Relaxed structures from a DFT study of these cases:
- an inhibitor layer of butanal (bound by butanal + H* → C4H9O*) on hydroxylated monoclinic ZrO2(-111), with 4.5 bridging OH per nm²
- a full inhibitor layer of butanal (bound by butanal + H* → C4H9O*) on hydroxylated monoclinic ZrO2(-111), with 4.5 bridging OH per nm²

They can include metastable forms and reference structures, such as a clean host or a free molecule. Learned potentials proposed many of the starting structures, and made any amorphous part.

A slab (C12H36O81Zr36), relaxed in r2SCAN+rVV10 with the first 45 atoms held:
165
Lattice="11.9703 0 0 -4.9808 11.1149 0 0 0 30" pbc="T T F"
H 0.136 2.003 6.001
H 6.455 5.707 6.001
H 0.808 9.414 6
H 7.439 2.711 6.131
H 1.79 6.416 6.131
H -3.862 10.115 6.135
O -0.314 2.757 6.399
O 6.005 6.461 6.4
O 0.357 10.167 6.4
O 7.946 3.331 6.665
O 2.297 7.037 6.664
O -3.355 10.739 6.665
O 10.665 0.424 7.316
O 5.014 4.129 7.315
O -0.636 7.834 7.316
O 4.149 0.677 7.63
O 8.146 0.699 7.563
Zr 9.684 2.355 7.648
O -1.501 4.382 7.631
O 2.496 4.404 7.561
Zr 4.033 6.059 7.648
O -3.155 8.109 7.562
O 4.819 8.087 7.63
Zr -1.617 9.764 7.648
Zr 3.741 2.632 8.046
Zr -1.91 6.337 8.046
Zr 4.411 10.042 8.046
Zr 6.226 0.108 8.101
Zr 0.575 3.813 8.1
Zr 6.894 7.518 8.101
O 1.751 2.014 8.175
O 8.07 5.719 8.178
O 2.42 9.424 8.178
Zr 0.501 0.4 8.405
Zr 6.821 4.106 8.405
Zr 1.17 7.811 8.405
O 5.89 2.14 8.743
O 0.24 5.845 8.743
O 6.559 9.55 8.743
O -0.659 2.231 9.026
O 5.661 5.936 9.027
O 0.01 9.641 9.027
O 8.57 3.07 9.241
O 2.919 6.775 9.241
O -2.731 10.48 9.241
O 3.795 3.036 9.984
O -1.845 6.738 9.982
O 4.477 10.441 9.981
O 6.673 0.183 10.306
O 1.037 3.892 10.309
O 7.351 7.601 10.31
O 0.249 0.319 10.54
O 6.564 4.028 10.539
O 0.915 7.727 10.544
Zr -0.087 5.733 10.849
Zr 5.54 2.044 10.867
Zr 6.225 9.441 10.851
O 4.24 0.462 11.024
O -1.404 4.169 11.007
O 4.914 7.876 11.021
Zr -0.262 2.333 11.137
Zr 6.052 6.036 11.162
Zr 0.402 9.745 11.153
Zr 8.62 3.549 11.255
Zr 2.97 7.257 11.265
Zr -2.678 10.961 11.267
O 9.766 1.732 11.446
O -1.551 9.144 11.446
O 4.106 5.446 11.451
Zr 8.422 0.167 11.564
Zr 2.789 3.867 11.601
Zr -2.877 7.574 11.574
O 1.795 1.867 11.895
O 8.136 5.575 11.864
O 2.472 9.286 11.872
O 7.311 1.988 12.047
O 1.659 5.7 12.085
O -3.999 9.408 12.086
O -1.131 6.591 12.438
O 5.196 10.301 12.444
O 4.499 2.887 12.451
O -0.159 2.906 13.142
O 6.165 6.593 13.164
O 0.489 10.254 13.165
O 8.999 3.642 13.444
O 3.326 7.393 13.471
O -2.318 11.071 13.476
O 8.13 0.092 13.677
O 2.463 3.779 13.73
O -3.19 7.474 13.696
Zr 1.56 1.788 14.04
O 6.545 3.926 13.984
Zr 7.872 5.463 14
Zr 2.2 9.202 14.02
O 0.22 0.233 14.171
O 0.892 7.622 14.183
Zr 7.712 2.099 14.316
Zr -3.565 9.501 14.337
Zr 4.583 3.34 14.449
Zr 2.083 5.807 14.36
Zr -1.083 7.006 14.376
Zr 5.234 10.756 14.377
O 5.763 1.496 14.627
Zr -1.231 3.596 14.662
O 0.129 5.211 14.72
Zr 5.067 7.331 14.707
Zr -0.576 11.023 14.73
O 6.455 8.932 14.774
O 4.152 5.354 14.853
O -1.516 8.988 14.908
O 9.801 1.633 14.959
O -2.339 5.442 15.141
O 3.98 9.223 15.133
O 3.312 1.773 15.159
O 0.39 2.599 15.74
O 6.714 6.182 15.726
O 1.139 10.061 15.694
O 7.716 2.818 16.219
O -3.4 10.337 16.244
H 0.117 1.835 16.262
O 2.244 6.565 16.283
H 5.838 4.693 16.362
H 7.163 6.635 16.447
H 1.012 9.517 16.477
O 5.578 3.766 16.566
H 3.969 8.267 16.85
O 4.33 7.365 16.935
H 3.333 0.796 16.981
O -1.312 10.996 16.997
C 6.776 3.144 17.151
H -2.029 9.135 17.189
C -2.483 10.132 17.226
H 5.659 1.345 17.266
H 3.663 5.497 17.318
C 3.181 6.479 17.262
H 7.946 0.619 17.566
H 8.23 7.825 17.702
H 7.182 3.914 17.825
C 6.295 1.931 17.931
H 0.971 8.036 17.887
H 6.876 9.893 18.096
H 2.418 9.002 18.167
C 7.434 1.051 18.432
C 2.615 6.891 18.615
C 1.809 8.184 18.576
C -3.077 10.412 18.595
H 1.661 0.365 18.656
H 8.965 2.556 18.741
C 7.855 8.079 18.699
H 5.675 2.28 18.764
C 7.629 9.583 18.826
H 6.926 7.528 18.859
H 7.001 0.215 18.988
H 1.966 6.075 18.952
C 8.444 1.782 19.309
H 3.437 6.967 19.333
H -3.377 7.718 19.42
H -2.324 10.198 19.361
H 9.198 1.096 19.699
H 7.228 9.809 19.817
C 1.284 8.59 19.946
H 0.67 9.491 19.886
H 7.957 2.261 20.163
H 0.67 7.795 20.377
H 2.103 8.789 20.641
